Relaxed surfaces of YMo2Ti3Fe12 (P-62m)

Miller indices refer to the conventional cell with roughly a = 8.5 Å, c = 8.0 Å. A slab's termination, or an adsorbate's site, needn't be the most stable one. Unless it was free, the lattice is the bulk crystal's, which may come from another functional.

A (10-10) slab (48 Fe, 8 Mo, 12 Ti and 4 Y atoms, net moment 106.9 μB), relaxed in r2SCAN with the first 24 atoms held:
72
Lattice="7.9541 0 0 0 8.4779 0 0 0 28.7413" pbc="T T F"
Fe 0 2.026 12.489
Fe 3.977 3.521 12.506
Fe 0 6.436 12.463
Fe 3.977 7.784 12.498
Fe 0 0.018 13.749
Ti 2.454 1.311 13.749
Ti 5.5 1.311 13.749
Y 1.519 4.239 13.749
Y 6.435 4.239 13.749
Fe 3.977 5.674 13.749
Fe 1.992 7.111 13.749
Fe 5.963 7.111 13.749
Fe 0 2.026 15.009
Fe 3.977 3.521 14.992
Fe 0 6.436 15.035
Fe 3.977 7.784 15
Mo 1.468 0 16.197
Mo 6.486 0 16.197
Fe 3.977 1.383 16.194
Fe 1.992 2.803 16.237
Fe 5.963 2.803 16.237
Fe 0 4.254 16.295
Ti 2.454 5.703 16.285
Ti 5.5 5.703 16.285
Fe 0 2.607 7.711
Fe 0 5.931 7.7
Fe 3.977 7.992 7.723
Fe 3.977 3.403 7.76
Fe 0 0.015 8.787
Fe 3.977 5.626 8.839
Fe 1.986 7.04 8.818
Fe 5.968 7.04 8.818
Ti 2.429 1.378 9.023
Ti 5.525 1.378 9.023
Mo 1.529 4.242 9.025
Mo 6.425 4.242 9.025
Fe 0 2.069 10.002
Fe 3.977 3.537 10.062
Fe 0 6.397 10.074
Fe 3.977 7.767 10.088
Fe 0 4.26 11.209
Ti 2.451 5.75 11.248
Ti 5.503 5.75 11.248
Fe 3.977 1.376 11.321
Fe 1.985 2.786 11.269
Fe 5.969 2.786 11.269
Mo 1.469 8.472 11.294
Mo 6.485 8.472 11.294
Fe 3.977 3.546 17.39
Fe 0 6.383 17.426
Fe 3.977 7.8 17.386
Fe 0 2.065 17.455
Fe 3.977 5.624 18.548
Ti 2.433 1.426 18.579
Ti 5.521 1.426 18.579
Mo 1.437 4.226 18.574
Mo 6.517 4.226 18.574
Fe 1.994 7.081 18.634
Fe 5.96 7.081 18.634
Fe 0 0.019 18.688
Fe 3.977 3.559 19.738
Fe 0 2.138 19.883
Fe 0 6.358 19.912
Fe 3.977 7.728 19.867
Ti 2.462 5.476 20.715
Ti 5.492 5.476 20.715
Fe 3.977 1.515 20.75
Fe 1.994 2.909 20.98
Fe 5.961 2.909 20.98
Fe 0 4.324 21.039
Y 1.685 0.018 21.355
Y 6.269 0.018 21.355

A (0001) slab (48 Fe, 8 Mo, 12 Ti and 4 Y atoms, net moment 99.9 μB), relaxed in r2SCAN with the first 30 atoms held:
72
Lattice="8.4779 0 0 -4.2389 7.342 0 0 0 30.7359" pbc="T T F"
Fe 7.043 0 13.146
Fe 0.718 1.243 13.146
Fe 4.933 1.251 13.146
Fe 2.856 2.445 13.146
Fe 4.928 3.647 13.146
Fe 0.689 3.696 13.146
Fe -1.383 4.897 13.146
Fe -3.521 6.099 13.146
Fe 0.694 6.091 13.146
Ti 2.928 0 14.669
Ti -1.464 2.536 14.669
Ti 2.775 4.806 14.669
Fe 5.606 0 15.132
Fe 1.436 2.487 15.132
Fe -2.803 4.855 15.132
Y 0 0 15.604
Mo 4.239 2.447 15.656
Mo 0 4.895 15.656
Fe 4.221 0 17.123
Fe 2.212 1.26 17.123
Fe 6.281 1.286 17.123
Fe -0.015 2.546 17.123
Fe -2.11 3.655 17.123
Fe 2.128 3.687 17.123
Fe 4.224 4.796 17.123
Fe -2.026 6.082 17.123
Fe 2.042 6.056 17.123
Y 0 0 18.643
Mo 4.239 2.447 18.591
Mo 0 4.895 18.591
Y 0 0 7.421
Mo 4.239 2.447 8.219
Mo 0 4.895 8.219
Fe 4.215 0 9.125
Fe -2.108 3.651 9.125
Fe 2.131 3.691 9.125
Fe 2.145 1.233 9.152
Fe 6.338 1.241 9.152
Fe -0.004 2.474 9.152
Fe 4.235 4.868 9.152
Fe -2.094 6.109 9.152
Fe 2.099 6.101 9.152
Y 0 0 10.615
Mo 4.239 2.447 10.679
Mo 0 4.895 10.679
Fe 5.597 0 11.142
Fe 1.44 2.495 11.142
Fe -2.799 4.847 11.142
Ti 2.912 0 11.629
Ti -1.456 2.522 11.629
Ti 2.783 4.82 11.629
Fe 5.622 0 19.098
Fe 1.428 2.474 19.098
Fe -2.811 4.868 19.098
Ti 2.921 0 19.526
Ti -1.461 2.53 19.526
Ti 2.778 4.812 19.526
Fe 4.93 1.245 21.064
Fe 2.852 2.45 21.064
Fe 4.934 3.647 21.064
Fe 0.695 3.695 21.064
Fe -1.387 4.892 21.064
Fe 0.691 6.097 21.064
Fe 7.063 0 21.159
Fe 0.708 1.225 21.159
Fe -3.531 6.117 21.159
Ti 2.915 0 22.4
Ti -1.457 2.524 22.4
Ti 2.782 4.818 22.4
Fe 5.648 0 22.996
Fe 1.415 2.451 22.996
Fe -2.824 4.892 22.996

A (10-11) slab (48 Fe, 8 Mo, 12 Ti and 4 Y atoms, net moment 103.9 μB), relaxed in r2SCAN with the first 29 atoms held:
72
Lattice="8.4779 0 0 4.2389 10.8247 0 0 0 26.0721" pbc="T T F"
Ti 7.014 0.084 11.178
Fe 8.463 7.572 11.174
Fe 4.933 2.074 11.267
Fe 9.195 2.079 11.261
Ti 2.928 4.041 11.38
Fe 5.606 4.381 11.694
Y 8.478 4.728 12.015
Fe 2.856 1.264 12.144
Fe 6.281 6.717 12.1
Fe 10.69 6.699 12.119
Mo 4.239 8.583 12.242
Fe 9.914 8.995 12.568
Ti 7.014 9.368 12.847
Fe 4.928 0.449 13.027
Fe 4.221 5.845 13.045
Fe 0.689 0.416 13.063
Ti 7.014 2.321 13.243
Fe 1.436 2.694 13.522
Mo 4.239 3.106 13.848
Fe 11.334 10.425 13.946
Fe 2.212 4.99 13.971
Fe 6.281 4.972 13.99
Y 8.478 6.961 14.076
Fe 5.606 7.308 14.396
Ti 11.406 7.648 14.71
Fe 4.933 9.616 14.823
Fe 9.195 9.61 14.829
Ti 2.775 0.781 14.912
Fe 8.463 4.118 14.916
Fe 8.433 10.766 7.661
Fe 4.943 5.516 7.818
Ti 2.891 7.352 8.105
Fe 5.692 7.722 8.121
Y 8.395 1.132 8.312
Fe 2.883 4.561 8.633
Fe 10.529 9.936 8.577
Fe 6.399 10.07 8.619
Mo 8.435 8.394 8.781
Fe 5.549 1.333 9.061
Ti 2.893 1.749 9.413
Fe 9.272 3.699 9.45
Fe 4.96 3.769 9.463
Fe 4.212 9.177 9.465
Ti 6.956 5.772 9.581
Fe 9.877 6.063 9.761
Fe 7.056 2.861 10.314
Mo 4.23 6.442 10.296
Fe 6.31 8.345 10.384
Fe 10.642 8.355 10.369
Mo 8.466 10.26 10.537
Fe 5.625 10.641 10.803
Fe 5.633 1.049 15.307
Mo 8.46 1.436 15.571
Fe 2.184 3.334 15.721
Fe 6.296 3.344 15.712
Mo 4.233 5.261 15.792
Fe 7.051 8.839 15.789
Fe 9.882 5.62 16.319
Ti 6.948 5.914 16.511
Fe 4.219 2.508 16.641
Fe 4.961 7.942 16.637
Fe 9.27 7.992 16.649
Ti 11.309 9.866 16.608
Fe 5.494 10.438 16.981
Mo 8.437 3.315 17.263
Fe 6.529 1.615 17.476
Fe 2.888 7.111 17.456
Fe 1.991 1.832 17.551
Y 8.368 10.602 17.748
Fe 5.679 3.927 17.975
Ti 2.873 4.339 17.987
Fe 4.947 6.154 18.261
